Relaxed structures: P63/mmc Ta4AlC3(0001) on P-43m Cu3NbS4(110)

10 cells of Ta4AlC3(0001) on 2 of Cu3NbS4(110), with [1-100] along [001]; the film is strained by +0.9% and −1.2% in the plane and +0.3% along its normal. The learned potential PET-MAD placed the film on the substrate, for up to three pairs of terminations. DFT then relaxed up to 6 Å on each side of the interface, with the rest of the substrate held and the rest of the film rigid, and the same atoms of each slab alone.

The interface (10 Al, 30 C, 30 Cu, 10 Nb, 40 S and 40 Ta atoms), relaxed in r2SCAN+rVV10:
160
Lattice="5.4478 0 0 0 15.4086 0 0 0 43.2" pbc="T T F"
S 4.175 4.192 6.902
S 4.175 11.896 6.902
Cu 2.966 5.982 7.341
Cu 2.966 13.686 7.341
Nb 2.737 3.847 8.724
Nb 2.737 11.551 8.724
S 1.358 2.036 8.791
Cu 0.012 3.937 8.826
S 1.358 9.74 8.791
Cu 0.012 11.641 8.826
S 1.399 5.806 8.898
S 1.399 13.51 8.898
S 4.035 3.815 10.644
S 4.035 11.519 10.644
Cu 2.665 1.929 10.694
Cu 2.665 9.633 10.694
S 4.059 0.001 10.761
Cu 2.767 5.737 10.75
S 4.059 7.705 10.761
Cu 2.767 13.441 10.75
Cu 0 0 12.643
Nb 2.724 0 12.643
S 1.389 1.887 12.643
S 1.389 5.817 12.643
Cu 0 7.704 12.643
Nb 2.724 7.704 12.643
S 1.389 9.592 12.643
S 1.389 13.521 12.643
S 4.059 0 14.531
S 4.059 7.704 14.531
Cu 2.724 1.926 14.57
S 4.059 3.852 14.608
Cu 2.724 5.778 14.57
Cu 2.724 9.63 14.57
S 4.059 11.556 14.608
Cu 2.724 13.482 14.57
S 1.389 1.965 16.496
Cu 0 3.852 16.496
Nb 2.724 3.852 16.496
S 1.389 5.74 16.496
S 1.389 9.669 16.496
Cu 0 11.556 16.496
Nb 2.724 11.556 16.496
S 1.389 13.444 16.496
Cu 2.724 1.926 18.422
S 4.059 3.852 18.383
Cu 2.724 5.778 18.422
Cu 2.724 9.63 18.422
S 4.059 11.556 18.383
Cu 2.724 13.482 18.422
S 4.059 0 18.46
S 4.059 7.704 18.46
Cu 0 0 20.348
Nb 2.724 0 20.348
S 1.389 1.887 20.348
S 1.389 5.817 20.348
Cu 0 7.704 20.348
Nb 2.724 7.704 20.348
S 1.389 9.592 20.348
S 1.389 13.521 20.348
S 3.845 11.49 21.799
S 3.904 3.767 22.092
S 4.135 0.047 22.247
Cu 2.701 1.915 22.222
Cu 2.814 5.713 22.21
S 4.144 7.666 22.243
Cu 2.913 13.462 22.189
Cu 2.757 9.607 22.352
Cu 0.082 12.29 22.909
S 1.412 13.737 23.901
S 1.262 1.845 23.954
Nb 2.716 3.722 24.179
Nb 2.763 11.729 24.247
Cu 4.481 1.342 24.399
Cu 4.539 14.141 24.417
Cu 4.923 7.722 24.472
S 2.279 6.127 24.683
S 2.261 9.307 24.672
S 5.081 4.605 24.813
S 5.054 10.856 24.774
Ta 1.409 1.578 26.464
Ta 4.087 6.138 26.522
Ta 1.383 7.741 26.533
Ta 4.077 9.322 26.526
Ta 1.404 13.871 26.473
Ta 4.111 0.024 26.632
Ta 4.085 3.096 26.569
Ta 1.376 4.67 26.611
Ta 1.384 10.815 26.582
Ta 4.08 12.364 26.573
C 0.489 0.028 27.687
C 3.155 1.556 27.75
C 0.495 3.07 27.727
C 0.448 6.22 27.728
C 3.183 7.738 27.708
C 0.445 9.253 27.728
C 0.492 12.387 27.735
C 3.155 13.907 27.75
C 3.208 4.639 27.787
C 3.199 10.82 27.794
Ta 2.236 0.027 29.007
Ta 5.002 1.561 29.015
Ta 2.287 3.106 29.01
Ta 5.018 4.647 29.027
Ta 2.279 6.197 29.018
Ta 4.986 7.721 28.976
Ta 2.269 9.274 29.018
Ta 5.019 10.82 29.019
Ta 2.288 12.359 29.016
Ta 5.003 13.906 29.019
C 1.358 7.734 30.348
C 4.089 9.277 30.35
C 4.083 0.029 30.364
C 1.362 1.571 30.36
C 4.091 3.107 30.358
C 1.365 4.654 30.365
C 4.091 6.189 30.354
C 1.365 10.811 30.368
C 4.091 12.358 30.362
C 1.36 13.894 30.361
Ta 0.446 0.028 31.677
Ta 3.17 1.569 31.677
Ta 0.446 3.11 31.677
Ta 3.17 4.65 31.677
Ta 0.446 6.191 31.677
Ta 3.17 7.732 31.677
Ta 0.446 9.273 31.677
Ta 3.17 10.814 31.677
Ta 0.446 12.355 31.677
Ta 3.17 13.896 31.677
C 2.258 0.029 32.965
C 4.982 1.57 32.965
C 2.258 3.111 32.965
C 4.982 4.652 32.965
C 2.258 6.193 32.965
C 4.982 7.734 32.965
C 2.258 9.274 32.965
C 4.982 10.815 32.965
C 2.258 12.356 32.965
C 4.982 13.897 32.965
Ta 4.067 0.032 34.161
Ta 1.343 1.572 34.161
Ta 4.067 3.113 34.161
Ta 1.343 4.654 34.161
Ta 4.067 6.195 34.161
Ta 1.343 7.736 34.161
Ta 4.067 9.277 34.161
Ta 1.343 10.818 34.161
Ta 4.067 12.358 34.161
Ta 1.343 13.899 34.161
Al 0.417 0.026 36.355
Al 3.141 1.567 36.355
Al 0.417 3.108 36.355
Al 3.141 4.649 36.355
Al 0.417 6.189 36.355
Al 3.141 7.73 36.355
Al 0.417 9.271 36.355
Al 3.141 10.812 36.355
Al 0.417 12.353 36.355
Al 3.141 13.894 36.355

The strained slab of P63/mmc Ta4AlC3(0001) alone (10 Al, 30 C and 40 Ta atoms), relaxed in r2SCAN+rVV10:
80
Lattice="5.4478 0 0 0 15.4086 0 0 0 23.04" pbc="T T F"
Ta 4.144 0.041 6.628
Ta 1.421 1.582 6.628
Ta 4.144 3.123 6.628
Ta 1.421 4.663 6.628
Ta 4.144 6.204 6.628
Ta 1.421 7.745 6.628
Ta 4.144 9.286 6.628
Ta 1.421 10.827 6.628
Ta 4.144 12.368 6.628
Ta 1.421 13.909 6.628
C 0.508 0.041 7.788
C 3.232 1.581 7.788
C 0.508 3.122 7.788
C 3.232 4.663 7.788
C 0.508 6.204 7.788
C 3.232 7.745 7.788
C 0.508 9.286 7.788
C 3.232 10.826 7.788
C 0.508 12.367 7.788
C 3.232 13.908 7.788
Ta 2.318 0.041 9.089
Ta 5.042 1.581 9.089
Ta 2.318 3.122 9.089
Ta 5.042 4.663 9.089
Ta 2.318 6.204 9.089
Ta 5.042 7.745 9.089
Ta 2.318 9.286 9.089
Ta 5.042 10.826 9.089
Ta 2.318 12.367 9.089
Ta 5.042 13.908 9.089
C 4.127 0.04 10.431
C 1.403 1.581 10.431
C 4.127 3.122 10.431
C 1.403 4.663 10.431
C 4.127 6.204 10.431
C 1.403 7.745 10.431
C 4.127 9.286 10.431
C 1.403 10.826 10.431
C 4.127 12.367 10.431
C 1.403 13.908 10.431
Ta 0.487 0.04 11.751
Ta 3.211 1.581 11.751
Ta 0.487 3.121 11.751
Ta 3.211 4.662 11.751
Ta 0.487 6.203 11.751
Ta 3.211 7.744 11.751
Ta 0.487 9.285 11.751
Ta 3.211 10.826 11.751
Ta 0.487 12.367 11.751
Ta 3.211 13.907 11.751
C 2.299 0.041 13.039
C 5.023 1.582 13.039
C 2.299 3.123 13.039
C 5.023 4.664 13.039
C 2.299 6.205 13.039
C 5.023 7.745 13.039
C 2.299 9.286 13.039
C 5.023 10.827 13.039
C 2.299 12.368 13.039
C 5.023 13.909 13.039
Ta 4.108 0.043 14.234
Ta 1.384 1.584 14.234
Ta 4.108 3.125 14.234
Ta 1.384 4.666 14.234
Ta 4.108 6.207 14.234
Ta 1.384 7.748 14.234
Ta 4.108 9.288 14.234
Ta 1.384 10.829 14.234
Ta 4.108 12.37 14.234
Ta 1.384 13.911 14.234
Al 0.459 0.038 16.428
Al 3.182 1.579 16.428
Al 0.459 3.12 16.428
Al 3.182 4.661 16.428
Al 0.459 6.201 16.428
Al 3.182 7.742 16.428
Al 0.459 9.283 16.428
Al 3.182 10.824 16.428
Al 0.459 12.365 16.428
Al 3.182 13.906 16.428
